Relaxed structures: amorphous SiO2/HfO2 with an oxide layer of 75% Nd and 25% Ga

Each slab has the added oxide between SiO2 below and HfO2 above. Learned potentials melted, quenched and relaxed it. DFT then relaxed only its middle, for up to 12 steps.

A slab (Ga2Hf24Nd6O108Si24), relaxed in r2SCAN:
164
Lattice="10.5 0 0 0 10.5 0 0 0 29" pbc="T T F"
O 10.209 9.089 5.245
O 7.659 10.104 5.235
O 9.969 1.146 5.332
O 5.818 1.536 5.35
O 5.078 9.391 5.31
O 4.571 6.675 5.426
O 2.568 8.235 5.445
O 1.618 2.688 5.595
Si 6.171 0 5.811
O 4.926 4.071 5.796
O 2.42 5.132 5.836
Si 9.177 10.267 5.765
Si 4.148 8.184 5.899
O 7.561 3.459 5.984
Si 1.2 8.951 5.959
O 1.77 10.483 5.971
Si 0.911 1.338 6.101
Si 6.017 2.934 6.189
Si 4.015 5.354 6.214
Si 1.333 4.062 6.43
O 10.188 4.301 6.436
Si 8.727 3.839 7.074
O 0.701 8.116 7.263
O 6.209 0.022 7.441
O 9.097 10.41 7.405
O 4.386 8.223 7.522
O 0.667 1.459 7.701
O 5.759 2.565 7.76
O 4.184 5.686 7.823
O 8.077 5.046 7.935
O 8.884 2.545 8.047
O 1.819 3.884 7.951
Si 9.695 1.157 8.291
Si 5.887 1.155 8.551
Si 4.749 7.035 8.582
O 6.361 6.863 8.792
Si 0.97 7.788 8.798
O 1.771 6.381 8.931
O 4.387 1.012 9.171
Si 1.929 4.776 9.3
Si 7.237 5.63 9.253
O 1.742 9.164 9.275
O 10.147 7.724 9.722
O 10.223 0.573 9.771
O 6.886 0.941 9.82
O 3.364 4.325 9.877
O 6.12 4.576 9.954
O 4.315 6.735 10.134
Si 1.103 10.255 10.332
O 0.826 4.39 10.399
Si 4.595 5.101 10.533
O 7.962 6.273 10.554
O 6.894 8.836 10.747
O 2.338 0.704 10.811
Si 3.96 1.001 10.756
Si 6.535 10.367 11.148
O 4.897 10.259 11.337
Si 10.296 7.883 11.36
O 4.487 2.277 11.578
Si 7.481 7.533 11.553
O 0.659 9.265 11.568
Nd 7.49 2.892 11.699
Si 0.308 4.809 11.912
O 0.445 6.504 11.899
O 9.345 4.122 12.01
O 4.544 5.039 12.1
O 8.889 8.133 12.073
O 7.336 0.676 12.257
O 6.508 7.042 12.728
O 1.281 4.485 13.162
Nd 4.021 7.02 13.326
Nd 4.337 3.219 13.694
O 6.746 3.392 13.755
O 9.13 6.561 14.198
O 9.986 9.221 14.521
O 4.716 5.34 14.626
Nd 6.913 5.755 14.764
O 2.287 7.217 14.795
O 0.609 1.715 15.021
Si 9.126 7.939 15.012
O 4.825 8.477 15.047
O 6.044 1.135 15.072
O 3.223 1.771 15.079
Nd 0.74 5.696 15.104
Ga 7.406 2.375 15.287
O 7.617 8.382 15.518
Si 1.91 2.343 15.737
O 8.149 4.041 15.823
Hf 5.988 9.847 15.796
Hf 10.453 0.048 15.851
O 8.629 1.089 16.004
O 2.07 3.947 16.014
O 9.791 7.417 16.435
Nd 3.185 8.006 16.781
O 1.453 9.699 17.131
O 1.652 1.84 17.337
O 4.435 10.123 17.257
O 4.469 5.991 17.356
O 7.15 6.23 17.441
O 1.789 6.142 17.457
O 6.909 2.543 17.617
O 6.981 9.688 17.639
O 9.478 9.845 17.583
O 4.064 2.715 17.726
Hf 8.171 4.361 17.8
Hf 3.18 4.584 17.77
Hf 8.354 7.971 17.823
Ga 3.322 0.987 18.008
Hf 8.389 1.048 18.116
O 9.518 2.832 18.124
O 9.626 5.485 18.387
Hf 5.684 6.255 19.018
O 4.628 7.981 19.009
Hf 0.59 9.599 19.034
Hf 0.684 2.417 19.132
Hf 0.702 6.336 19.121
Hf 5.576 2.728 19.163
O 9.872 7.949 19.178
Hf 5.618 9.686 19.174
O 1.714 4.307 19.396
O 4.531 4.534 19.404
O 1.99 0.804 19.523
O 9.951 0.825 19.472
O 4.59 0.916 19.463
O 7.075 4.382 19.534
O 1.878 8.016 19.548
O 7.109 0.893 19.638
O 7.147 7.88 19.55
O 0.735 2.643 21.222
O 5.985 2.646 21.226
O 0.74 6.146 21.225
O 5.988 6.144 21.225
O 0.738 9.648 21.225
O 5.988 9.647 21.227
O 3.263 2.645 21.424
O 8.514 2.644 21.421
O 3.267 6.144 21.423
O 8.516 6.145 21.42
O 3.266 9.645 21.423
O 8.515 9.645 21.429
Hf 2.152 0.894 21.708
Hf 7.403 0.895 21.711
Hf 2.153 4.395 21.709
Hf 7.402 4.394 21.709
Hf 2.155 7.894 21.709
Hf 7.404 7.894 21.71
Hf 4.738 2.644 22.813
Hf 9.99 2.643 22.809
Hf 4.74 6.143 22.812
Hf 9.989 6.143 22.81
Hf 4.74 9.645 22.811
Hf 9.992 9.643 22.813
O 0.788 0.895 23.182
O 3.595 0.895 23.235
O 6.036 0.896 23.184
O 8.846 0.896 23.237
O 0.785 4.394 23.18
O 3.594 4.395 23.238
O 6.036 4.393 23.182
O 8.844 4.395 23.233
O 0.787 7.896 23.181
O 3.596 7.895 23.234
O 6.037 7.893 23.183
O 8.846 7.892 23.236

A slab (Ga2Hf24Nd6O108Si24), relaxed in r2SCAN:
164
Lattice="10.5 0 0 0 10.5 0 0 0 30" pbc="T T F"
O 7.376 3.233 5.351
O 6.539 0.26 5.76
Si 7.037 1.801 6.136
O 9.09 5.178 6.252
O 6.461 5.6 6.306
Si 7.638 4.477 6.392
O 8.537 1.467 6.664
O 10.352 9.984 6.721
O 4.227 7.091 6.765
O 6.605 8.215 6.824
O 0.634 2.072 6.945
O 5.668 2.308 6.876
O 10.481 7.232 6.98
Si 6.073 9.755 6.976
Si 5.798 6.813 7.135
O 4.453 9.65 7.113
O 2.06 8.692 7.246
Si 9.944 0.983 7.251
O 3.15 3.108 7.341
O 0.946 4.693 7.353
Si 10.15 5.696 7.377
Si 0.469 8.68 7.497
Si 3.575 8.362 7.583
Si 1.544 3.213 7.682
O 7.687 3.846 7.89
Si 4.573 2.698 8.002
O 6.627 10.364 8.392
O 5.784 6.479 8.742
O 9.738 0.863 8.851
O 5.279 3.87 8.917
O 9.519 5.755 8.87
O 4.537 1.378 8.958
O 0.088 8.867 9.079
O 3.736 7.984 9.172
O 1.504 2.949 9.27
Si 6.876 3.673 9.275
Si 5.978 0.838 9.524
O 6.956 2.121 9.793
Si 4.838 7.033 9.929
Si 10.062 10.212 9.91
O 7.531 4.699 10.336
Si 9.146 5.041 10.289
O 9.807 3.551 10.438
Si 0.657 2.599 10.63
O 4.001 5.993 10.849
O 0.461 0.887 10.863
O 5.926 7.689 10.947
O 8.99 9.724 10.944
O 5.82 10.475 10.872
O 9.508 6.109 11.442
O 1.257 3.022 12.033
Si 3.939 5.595 12.431
Si 6.011 0.058 12.463
O 4.125 3.954 12.453
Si 6.212 7.574 12.527
Nd 9.732 0.047 12.889
O 5.075 1.339 12.891
Si 9.372 6.873 12.903
O 7.733 7.278 12.987
O 7.45 0.382 13.078
O 5.656 9.043 13.13
O 2.596 5.966 13.218
O 5.196 6.442 13.163
O 10.197 8.264 13.204
Si 4.356 2.704 13.466
Nd 1.185 4.284 13.896
O 10.007 5.85 13.981
O 3.01 2.211 14.222
O 5.398 3.3 14.564
O 9.277 1.726 14.653
Nd 6.942 1.668 15.085
O 0.305 10.243 15.137
Nd 1.181 8.136 15.234
O 2.87 9.692 15.23
O 5.211 0.294 15.607
Ga 3.415 0.929 15.577
Nd 4.845 8.624 15.779
Si 9.841 0.796 15.856
O 2.304 4.704 15.957
O 8.501 10.307 16.307
Nd 4.8 4.193 16.601
O 9.847 4.895 16.72
O 7.025 5.136 16.666
O 3.087 7.456 16.795
O 9.845 7.989 16.844
O 7.017 8.105 16.828
O 3.296 2.089 17.003
Si 8.457 8.827 16.996
O 10.263 1.715 17.07
O 6.438 2.507 17.087
Ga 1.093 4.729 17.246
Si 8.396 4.93 17.416
O 8.439 3.679 18.542
O 4.887 8.681 18.521
O 1.334 3.488 18.632
O 1.277 6.07 18.639
O 8.421 6.16 18.644
O 4.91 6.139 18.703
O 8.45 8.838 18.672
O 4.755 3.503 18.808
Hf 3.145 7.501 18.794
O 1.369 8.629 18.752
O 4.894 0.947 18.916
O 8.328 1.097 18.944
Hf 6.52 7.501 18.934
O 1.386 0.944 18.976
Hf 3.122 2.122 19.01
Hf 10.154 2.129 19.039
Hf 6.546 2.222 19.001
Hf 10.207 7.563 19.055
Hf 1.38 4.797 20.347
Hf 4.816 4.847 20.318
Hf 4.878 10.05 20.318
Hf 8.374 4.839 20.365
O 3.185 8.902 20.409
O 6.632 8.899 20.392
Hf 1.426 10.015 20.352
Hf 8.35 10.172 20.365
O 3.042 3.654 20.54
O 6.657 3.72 20.455
O 10.097 3.686 20.502
O 10.097 8.936 20.532
O 3.081 6.202 20.65
O 6.66 6.253 20.684
O 10.115 6.252 20.717
O 3.15 0.904 20.8
O 6.621 0.912 20.821
O 10.097 0.947 20.787
O 1.373 5.064 22.442
O 4.867 5.065 22.441
O 8.37 5.069 22.436
O 1.368 10.315 22.439
O 4.876 10.316 22.437
O 8.366 10.317 22.439
O 1.369 2.34 22.639
O 4.872 2.34 22.632
O 8.37 2.345 22.623
O 1.372 7.59 22.634
O 4.87 7.592 22.63
O 8.37 7.593 22.631
Hf 3.119 1.228 22.922
Hf 6.622 1.225 22.921
Hf 10.117 1.228 22.922
Hf 3.121 6.475 22.926
Hf 6.619 6.477 22.921
Hf 10.12 6.479 22.922
Hf 1.37 3.813 24.026
Hf 4.872 3.81 24.023
Hf 8.37 3.811 24.018
Hf 1.37 9.062 24.022
Hf 4.872 9.061 24.021
Hf 8.369 9.062 24.023
O 3.122 2.662 24.449
O 6.624 2.66 24.446
O 10.115 2.664 24.449
O 3.119 5.103 24.4
O 6.619 5.102 24.392
O 10.118 5.105 24.393
O 3.122 7.914 24.449
O 6.619 7.911 24.448
O 10.12 7.913 24.448
O 3.12 10.354 24.39
O 6.619 10.354 24.397
O 10.115 10.355 24.394

A slab (Ga2Hf24Nd6O108Si24), relaxed in r2SCAN:
164
Lattice="10.5 0 0 0 10.5 0 0 0 29" pbc="T T F"
O 6.931 1.698 5.076
O 6.355 4.455 5.306
O 7.755 9.486 5.3
O 8.863 3.273 5.425
O 6.727 7.056 5.575
Si 7.271 3.165 5.72
O 9.401 7.14 5.663
Si 6.895 0.259 5.878
O 0.881 2.665 5.913
O 5.298 10.439 5.88
O 4.234 6.1 5.99
Si 8.002 7.991 5.962
Si 5.842 5.8 6.121
O 1.516 6.285 6.129
O 3.029 1.208 6.498
O 3.01 3.944 6.521
Si 10.006 3.238 6.562
Si 2.876 5.554 6.714
Si 10.464 6.344 6.669
Si 2.219 2.569 6.832
O 10.113 4.796 7.008
Si 4.367 0.51 7.084
O 7.133 3.147 7.333
O 7.339 0.576 7.436
O 8.03 8.326 7.547
O 6.109 5.636 7.708
O 9.803 2.257 7.881
O 5.075 1.674 7.986
O 4.183 9.731 8.046
O 10.271 7.116 8.093
Si 6.678 1.872 8.203
O 2.779 5.827 8.314
O 1.797 2.549 8.412
Si 8.895 7.682 8.752
Si 6.478 6.301 9.129
Si 0.342 2.354 9.15
O 8.067 6.346 9.24
O 5.987 7.899 9.304
Si 4.727 8.968 9.393
O 6.908 1.81 9.778
Si 2.864 6.405 9.825
O 3.625 7.866 9.894
O 9.002 8.732 9.909
O 0.579 1.078 10.144
O 0.067 3.702 10.06
O 5.85 5.173 10.11
O 5.2 10.267 10.366
O 1.483 6.739 10.487
O 3.378 5.039 10.699
O 4.629 2.64 10.788
Si 5.744 1.356 10.863
Si 4.835 4.332 11.03
Si 9.742 4.515 11.321
O 9.832 6.147 11.366
O 0.588 8.978 11.409
Si 0.375 0.09 11.537
O 8.209 4.081 11.451
Si 0.471 7.336 11.605
Nd 7.637 9.456 11.551
Nd 2.05 2.903 11.944
O 9.366 0.466 11.964
O 6.521 1.085 12.211
O 6.89 6.76 12.298
O 1.476 0.751 12.559
O 0.02 3.757 12.563
O 5.241 4.421 12.557
Ga 7.059 4.982 12.682
O 0.984 7.04 13.082
O 8.666 8.393 13.229
Nd 8.888 2.169 13.488
O 6.173 8.868 13.604
Si 7.304 7.635 13.656
O 2.618 3.37 13.959
O 7.36 3.698 13.951
O 7.345 6.444 14.743
Si 1.089 7.055 14.687
O 4.605 1.129 14.873
O 2.206 5.893 14.962
Nd 2.409 0.213 15.174
O 1.392 8.576 15.181
O 10.134 1.056 15.303
Nd 5.62 3.109 15.269
Si 2.279 4.295 15.26
Hf 5.83 9.994 15.27
O 7.514 1.167 15.509
O 10.284 6.675 15.59
O 4.091 9.156 15.789
O 0.883 3.789 15.924
Ga 8.58 6.088 16.012
O 7.299 8.856 15.963
O 3.594 4.025 16.209
Si 8.914 0.927 16.339
O 7.992 4.426 16.489
Nd 0.389 8.532 17.37
O 2.179 10.117 17.447
O 9.022 10.157 17.391
O 9.093 2.078 17.577
O 8.718 7.202 17.61
O 5.695 10.193 17.55
O 5.7 2.375 17.728
O 2.424 7.449 17.722
O 2.228 2.181 17.796
Hf 0.478 3.354 17.826
Hf 3.906 8.874 17.824
O 5.601 4.788 17.877
O 5.588 7.609 17.854
Hf 7.253 8.802 17.921
Hf 7.377 3.714 18.218
Hf 3.834 3.672 18.258
O 1.865 4.659 18.415
O 9.556 4.541 18.616
Hf 2.097 0.792 19.248
Hf 5.667 0.958 19.235
Hf 5.611 6.241 19.337
O 0.347 10.178 19.345
Hf 9.188 0.823 19.369
Hf 9.008 6.257 19.409
Hf 2.292 6.361 19.372
O 3.909 10.293 19.362
O 7.422 10.279 19.43
O 0.369 7.203 19.628
O 0.366 2.24 19.703
O 3.924 5.103 19.679
O 7.322 5.095 19.659
O 3.965 2.298 19.785
O 7.459 2.284 19.771
O 3.915 7.624 19.812
O 7.402 7.606 19.792
O 2.154 1.141 21.455
O 5.657 1.141 21.455
O 9.152 1.135 21.452
O 2.148 6.389 21.453
O 5.655 6.392 21.45
O 9.157 6.385 21.451
O 2.155 3.666 21.644
O 5.654 3.667 21.641
O 9.154 3.661 21.647
O 2.154 8.916 21.644
O 5.654 8.918 21.642
O 9.156 8.912 21.644
Hf 0.404 2.547 21.936
Hf 7.403 2.548 21.937
Hf 3.904 2.55 21.936
Hf 0.404 7.796 21.937
Hf 3.903 7.801 21.933
Hf 7.403 7.799 21.932
Hf 2.154 5.133 23.035
Hf 5.654 5.135 23.032
Hf 9.154 5.133 23.035
Hf 2.154 10.383 23.037
Hf 5.655 10.384 23.035
Hf 9.154 10.381 23.035
O 0.402 1.173 23.407
O 3.904 1.175 23.407
O 7.405 1.175 23.411
O 0.401 6.423 23.412
O 3.902 6.425 23.403
O 7.404 6.426 23.403
O 0.405 3.982 23.462
O 3.905 3.984 23.461
O 7.401 3.985 23.462
O 0.405 9.232 23.463
O 3.905 9.233 23.463
O 7.403 9.233 23.459

A slab (Ga2Hf24Nd6O108Si24), relaxed in r2SCAN:
164
Lattice="10.5 0 0 0 10.5 0 0 0 30" pbc="T T F"
O 0.493 5.216 5.486
O 2.573 7.153 5.674
O 10.473 7.84 5.929
O 10.097 2.412 6.089
Si 1.056 6.641 6.111
O 5.292 7.533 6.193
O 3.752 9.564 6.226
O 7.954 8.522 6.339
Si 0.107 3.94 6.478
Si 3.743 7.962 6.526
O 7.368 5.939 6.553
O 5.491 1.182 6.692
Si 6.806 7.455 6.809
O 10.063 10.273 6.816
Si 9.496 8.738 6.881
O 2.925 1.389 6.965
Si 4.159 0.345 7.118
O 8.011 1.134 7.226
Si 9.605 1.288 7.197
O 1.523 3.655 7.182
O 6.892 3.44 7.346
O 9.396 4.462 7.415
Si 6.64 1.864 7.623
Si 7.82 4.749 7.579
O 1.114 6.364 7.703
Si 2.595 2.684 7.855
O 3.295 7.754 8.09
O 3.906 3.559 8.174
O 6.683 7.696 8.421
O 9.544 8.254 8.442
O 5.128 5.672 8.642
O 10.08 1.79 8.691
O 4.412 10.347 8.654
Si 2.109 6.927 8.835
O 7.615 5.301 9.097
O 6.284 1.548 9.189
O 2.072 2.208 9.291
Si 4.027 4.717 9.295
Si 6.416 6.373 9.305
O 2.722 5.628 9.58
Si 5.379 0.353 9.839
O 1.256 7.878 9.815
Si 0.559 2.369 9.856
Si 10.124 7.752 9.883
O 0.397 3.913 10.324
O 9.768 6.257 10.44
O 6.158 9.548 10.368
O 4.529 4.062 10.663
O 6.222 6.919 10.813
O 9.612 8.823 10.992
O 4.577 0.896 11.13
O 0.288 1.337 11.052
Si 0.118 5.164 11.379
Si 6.065 8.389 11.494
O 1.2 6.068 12.135
Si 4.728 3.874 12.251
O 7.372 8.712 12.422
Si 8.945 9.017 12.448
Si 0.359 0.705 12.508
O 5.969 2.756 12.511
Si 4.811 1.564 12.581
O 9.862 4.312 12.595
O 4.867 8.478 12.563
O 3.61 2.719 12.81
O 1.535 10.154 12.776
O 9.368 0.056 12.911
O 4.901 5.266 12.954
Nd 1.397 7.855 13.545
O 0.57 1.953 13.563
O 9.565 8.055 13.574
O 4.867 0.55 13.81
Si 10.317 3.417 13.879
Hf 5.451 9.057 14.451
Ga 4.64 5.842 14.638
O 9.014 2.984 14.695
O 1.008 4.138 14.739
O 2.812 6.247 14.665
Nd 2.542 0.655 14.863
O 5.894 7.122 14.977
O 7.269 9.512 15.029
Si 1.535 5.512 15.446
O 0.38 6.619 15.421
Nd 8.368 7.302 15.538
O 0.819 9.959 15.496
Nd 9.185 0.174 15.627
O 4.95 4.271 15.612
O 3.809 9.246 15.601
Nd 7.172 3.421 15.922
O 2.901 2.046 16.656
Ga 3.6 3.705 16.655
O 7.958 5.331 16.739
O 2.281 5.033 16.821
O 8.207 1.73 17.043
O 8.762 8.829 17.142
Nd 3.048 8.807 17.904
O 4.267 0.307 18.382
O 4.002 6.739 18.444
O 6.574 3.524 18.472
O 3.969 3.693 18.486
O 1.574 0.148 18.56
O 1.417 7.051 18.627
O 6.596 7.137 18.584
Hf 2.849 1.742 18.785
O 1.481 3.466 18.766
Hf 7.71 5.353 18.751
O 7.055 0.04 18.909
Hf 7.906 1.963 18.996
Hf 2.582 5.371 18.967
Hf 7.935 8.656 18.959
O 8.998 3.88 19.336
O 9.032 6.723 19.343
O 9.635 1.514 19.884
O 4.233 8.838 20.032
O 9.595 9.074 19.987
Hf 5.358 0.041 20.106
Hf 5.186 7.067 20.123
Hf 0.48 0.005 20.218
Hf 0.201 3.358 20.21
Hf 5.239 3.605 20.186
Hf 0.254 7.261 20.189
O 4.182 1.851 20.354
O 3.991 5.277 20.509
O 1.136 5.318 20.595
O 6.61 5.279 20.559
O 1.544 1.77 20.691
O 6.684 1.945 20.659
O 6.676 8.723 20.689
O 1.507 8.805 20.736
O 0.247 0.057 22.322
O 5.497 0.06 22.326
O 0.248 3.558 22.318
O 5.497 3.564 22.328
O 0.246 7.058 22.319
O 5.496 7.06 22.328
O 2.777 0.057 22.525
O 8.027 0.056 22.512
O 2.778 3.555 22.522
O 8.027 3.556 22.513
O 2.777 7.058 22.523
O 8.024 7.054 22.52
Hf 1.664 1.806 22.807
Hf 6.912 1.806 22.803
Hf 1.664 5.306 22.804
Hf 6.91 5.304 22.811
Hf 1.663 8.806 22.807
Hf 6.912 8.806 22.806
Hf 4.251 0.056 23.913
Hf 9.498 0.054 23.904
Hf 4.249 3.556 23.914
Hf 9.5 3.554 23.903
Hf 4.249 7.056 23.915
Hf 9.501 7.053 23.905
O 0.295 1.809 24.278
O 3.104 1.807 24.339
O 5.547 1.81 24.28
O 8.354 1.804 24.327
O 0.296 5.304 24.275
O 3.104 5.307 24.334
O 5.546 5.307 24.29
O 8.354 5.302 24.333
O 0.296 8.803 24.278
O 3.105 8.807 24.338
O 5.548 8.809 24.284
O 8.355 8.807 24.327

A slab (Ga2Hf24Nd6O108Si24), relaxed in r2SCAN:
164
Lattice="10.5 0 0 0 10.5 0 0 0 29" pbc="T T F"
O 1.396 0.926 5.16
O 4.021 1.155 5.202
O 2.792 8.955 5.207
O 6.609 2.054 5.355
O 0.823 3.657 5.465
Si 2.76 0.124 5.62
O 9.337 1.757 5.607
O 4.731 3.863 5.73
O 4.261 6.503 5.657
Si 0.438 2.083 5.85
Si 5.057 2.26 5.888
Si 2.963 7.455 6.037
O 1.676 6.366 6.054
O 9.622 5.495 6.266
Si 7.914 2.068 6.36
Si 0.707 5.04 6.404
Si 5.08 5.308 6.455
O 6.716 5.609 6.468
Si 8.201 5.135 7.037
O 8.079 3.522 7.064
O 2.84 0.066 7.239
O 0.707 1.94 7.432
O 5.08 1.998 7.501
O 3.342 8.028 7.515
O 7.493 1.018 7.551
O 5.368 9.921 7.814
O 1.086 4.467 7.916
O 4.499 5.243 7.984
Si 3.788 9.513 8.008
Si 6.01 0.874 8.23
O 8.447 5.785 8.494
Si 0.792 3.009 8.635
O 9.9 3.09 9.404
Si 5.071 4.853 9.46
O 3.316 9.648 9.565
O 5.867 3.465 9.732
O 5.923 0.933 9.834
O 1.969 3.166 9.776
Si 7.84 5.978 9.943
O 6.182 5.935 9.998
O 8.287 7.419 10.446
O 1.056 0.426 10.596
O 3.898 4.87 10.577
Si 2.079 9.711 10.639
O 8 2.141 10.732
Si 6.407 2.223 10.665
O 1.408 8.21 10.719
Si 9.145 3.273 10.812
O 8.314 4.694 10.829
Si 2.398 4.253 10.912
O 1.5 5.577 11.22
Si 1.537 7.094 11.904
Si 7.992 7.808 12.009
O 10.062 3.194 12.117
O 5.887 2.42 12.187
O 2.519 3.346 12.242
O 6.384 8.152 12.195
O 2.715 9.983 12.185
O 8.868 9.056 12.434
O 3.021 7.42 12.575
Nd 5.946 5.102 12.658
Nd 0.765 1.213 12.755
O 8.065 6.385 12.793
O 0.461 7.196 13.09
Si 3.188 8.884 13.297
O 7.882 1.091 13.474
Si 6.661 2.096 13.681
Nd 9.76 5.174 13.818
Si 5.931 8.159 13.781
O 4.677 9.175 13.827
Si 2.815 3.547 13.872
O 7.216 3.624 14.024
Ga 8.487 9.964 13.992
O 4.291 4.143 14.05
O 5.509 6.641 14.126
O 10.296 10.283 14.346
O 2.189 2.159 14.424
O 1.76 4.72 14.378
O 2.337 9.059 14.647
O 5.599 1.614 14.749
O 7.16 8.769 14.666
Hf 0.37 8.431 15.23
O 9.718 3.371 15.439
O 8.009 5.774 15.565
O 0.315 6.388 15.588
Si 1.698 5.573 15.824
Ga 8.056 3.941 15.858
O 2.97 6.567 15.887
O 9.176 8.557 16.198
Nd 5.014 5.326 16.256
O 5.358 7.836 16.362
Hf 3.518 8.595 16.546
Hf 7.439 7.605 16.603
Hf 5.263 1.53 16.729
Nd 0.99 2.201 16.692
O 4.02 3.209 16.897
O 1.337 8.607 16.937
O 3.804 0.119 17.005
O 6.818 3.291 17.03
O 1.504 4.538 17.027
O 6.79 0.374 17.239
O 6.796 5.937 17.806
O 0.081 0.28 17.85
O 3.857 5.506 18.215
O 7.179 8.467 18.42
O 10.357 2.905 18.527
O 3.532 8.556 18.495
Hf 0.203 8.655 18.703
O 2.463 1.818 18.805
O 5.244 1.898 18.844
O 9.304 7.167 18.805
Hf 3.629 3.513 18.896
Nd 0.116 5.211 18.964
Hf 6.998 3.293 19.09
Hf 7.065 10.371 19.106
Hf 3.456 0.075 19.2
O 1.438 7.198 19.318
O 8.144 1.692 19.379
Hf 10.157 1.208 19.484
Hf 7.203 6.713 19.547
Hf 3.466 6.793 19.61
O 8.377 4.615 19.766
O 9.039 9.805 19.809
O 5.374 4.202 19.882
O 2.092 4.454 19.902
O 1.627 9.869 19.857
O 5.27 9.955 19.903
O 5.362 7.153 20.006
O 0.038 0.534 21.49
O 3.547 0.534 21.492
O 7.037 0.535 21.492
O 0.042 5.786 21.489
O 3.546 5.783 21.491
O 7.04 5.785 21.491
O 0.042 3.255 21.679
O 3.544 3.253 21.681
O 7.046 3.255 21.683
O 0.038 8.506 21.693
O 3.541 8.505 21.69
O 7.036 8.504 21.691
Hf 1.793 4.369 21.968
Hf 5.294 4.371 21.968
Hf 8.793 4.369 21.969
Hf 1.789 9.617 21.974
Hf 5.289 9.621 21.979
Hf 8.786 9.618 21.976
Hf 0.04 1.782 23.073
Hf 3.542 1.782 23.074
Hf 7.042 1.783 23.076
Hf 0.038 7.028 23.079
Hf 3.54 7.029 23.079
Hf 7.036 7.029 23.08
O 1.79 0.483 23.446
O 8.787 0.483 23.449
O 1.789 5.729 23.445
O 5.291 5.732 23.449
O 8.79 5.731 23.447
O 5.29 0.486 23.455
O 1.791 2.925 23.492
O 5.292 2.929 23.494
O 8.794 2.927 23.498
O 1.79 8.172 23.502
O 5.287 8.176 23.508
O 8.786 8.173 23.503

A slab (Ga2Hf24Nd6O108Si24), relaxed in r2SCAN:
164
Lattice="10.5 0 0 0 10.5 0 0 0 29" pbc="T T F"
O 1.267 0.123 5.128
O 0.49 7.967 5.233
O 6.557 0.323 5.323
O 2.345 2.781 5.3
O 3.813 0.568 5.44
O 9.202 10.196 5.369
O 9.549 5.747 5.621
O 5.148 8.707 5.729
Si 0.176 9.542 5.7
Si 2.338 1.19 5.758
O 1.743 5.409 5.785
O 7.135 4.186 5.946
O 4.388 4.452 6.013
Si 0.481 6.482 6.018
O 7.004 6.656 6.042
Si 5.132 10.328 5.985
Si 2.765 4.144 6.155
Si 8.097 5.47 6.322
Si 7.849 10.387 6.253
Si 6.256 7.944 6.66
Si 5.749 4.013 6.837
O 7.51 8.94 6.924
O 1.971 1.234 7.341
O 0.181 9.492 7.314
O 5.652 2.505 7.391
O 7.8 0.941 7.515
O 5.297 0.058 7.611
O 0.517 6.892 7.592
O 2.685 3.723 7.726
O 8.501 5.274 7.897
O 5.387 7.601 7.991
Si 6.307 1.23 8.162
O 5.978 4.854 8.227
Si 0.326 8.301 8.383
Si 2.272 2.344 8.471
O 0.683 2.443 9.039
Si 7.455 4.901 9.048
O 9.515 8.302 9.324
O 1.617 8.404 9.442
O 0.339 4.871 9.492
O 8.391 3.655 9.616
Si 5.586 7.032 9.571
O 6.282 1.389 9.742
O 3.255 2.075 9.687
Si 10.09 3.5 9.744
O 4.25 6.224 9.884
O 6.999 6.177 9.942
Nd 2.112 5.957 10.215
O 5.773 8.287 10.621
Si 9.585 8.23 10.945
Si 1.73 9.101 10.981
O 2.546 10.455 11.027
Si 3.105 1.473 11.199
O 10.098 2.992 11.302
O 10.319 6.815 11.293
Si 6.16 1.386 11.389
O 0.192 9.351 11.426
O 8.215 8.382 11.691
O 4.566 1.465 11.803
O 2.414 7.839 11.79
Si 6.65 8.822 11.884
O 6.633 10.42 11.871
O 2.092 2.394 12.073
O 6.96 2.528 12.103
O 1.12 4.869 12.32
Si 0.731 3.23 12.421
Si -0.001 6.047 12.737
O 9.16 5.547 13.327
O 6.248 8.313 13.366
Si 2.4 7.549 13.486
Nd 8.059 3.605 13.73
O 0.762 7.167 13.671
O 0.029 2.914 13.806
O 3.173 6.195 13.881
O 6.556 5.313 14.047
O 2.74 8.957 14.109
Ga 7.046 7.046 14.523
O 4.846 3.135 15.385
Nd 4.667 9.073 15.435
O 9.894 0.131 15.628
Ga 2.713 5.575 15.614
O 5.568 6.991 15.703
O 8.393 7.494 15.675
Nd 0.03 8.496 15.736
Nd 0.804 1.928 15.751
O 5.723 0.602 15.86
O 3.11 0.86 15.892
Hf 5.808 4.892 15.905
O 7.592 3.855 15.982
O 1.979 3.968 16.048
Si 4.552 1.708 16.082
O 2.116 7.23 16.174
O 4.013 5.28 17.048
Nd 8.141 0.335 17.291
O 9.613 2.416 17.45
O 4.232 2.048 17.701
O 9.394 8.798 17.695
O 6.721 8.915 17.733
O 3.995 9.117 17.702
O 6.671 5.501 17.764
O 9.283 5.607 17.796
O 1.451 9.216 17.816
O 1.656 2.025 17.95
O 6.907 2.19 17.958
Hf 8.155 3.819 18.005
Hf 8.065 7.296 18.028
Hf 2.715 3.853 18.093
Hf 2.652 7.455 18.147
Hf 2.837 0.311 18.215
O 1.672 5.618 18.192
O 9.531 0.393 19.282
O 4.284 7.191 19.325
Hf 5.513 9.091 19.311
Hf 5.58 2.042 19.396
Hf 0.123 2.097 19.365
O 4.285 3.907 19.401
Hf 5.468 5.546 19.423
Hf 0.064 5.587 19.425
Hf 0.056 9.13 19.402
O 4.267 0.334 19.573
O 9.505 3.804 19.624
O 9.453 7.332 19.646
O 1.545 0.307 19.846
O 6.726 0.28 19.821
O 1.541 3.757 19.829
O 6.826 3.886 19.84
O 6.803 7.299 19.782
O 1.507 7.505 19.827
O 0.39 2.084 21.494
O 5.636 2.09 21.499
O 0.381 5.588 21.498
O 5.633 5.584 21.484
O 0.383 9.079 21.5
O 5.636 9.079 21.493
O 2.914 2.082 21.693
O 8.162 2.086 21.688
O 2.907 5.584 21.686
O 8.161 5.586 21.697
O 2.911 9.082 21.687
O 8.162 9.087 21.7
Hf 1.799 0.332 21.979
Hf 7.049 0.336 21.983
Hf 1.797 3.833 21.977
Hf 7.046 3.837 21.978
Hf 1.793 7.333 21.981
Hf 7.048 7.335 21.978
Hf 4.382 2.083 23.082
Hf 9.633 2.086 23.076
Hf 4.384 5.583 23.069
Hf 9.631 5.585 23.085
Hf 4.382 9.081 23.075
Hf 9.634 9.085 23.087
O 0.427 0.335 23.45
O 0.426 3.837 23.45
O 5.676 3.84 23.45
O 5.675 7.33 23.446
O 3.236 0.331 23.506
O 5.675 0.333 23.451
O 8.487 0.342 23.511
O 3.235 3.835 23.503
O 8.485 3.834 23.507
O 0.425 7.336 23.459
O 3.235 7.333 23.502
O 8.484 7.336 23.512
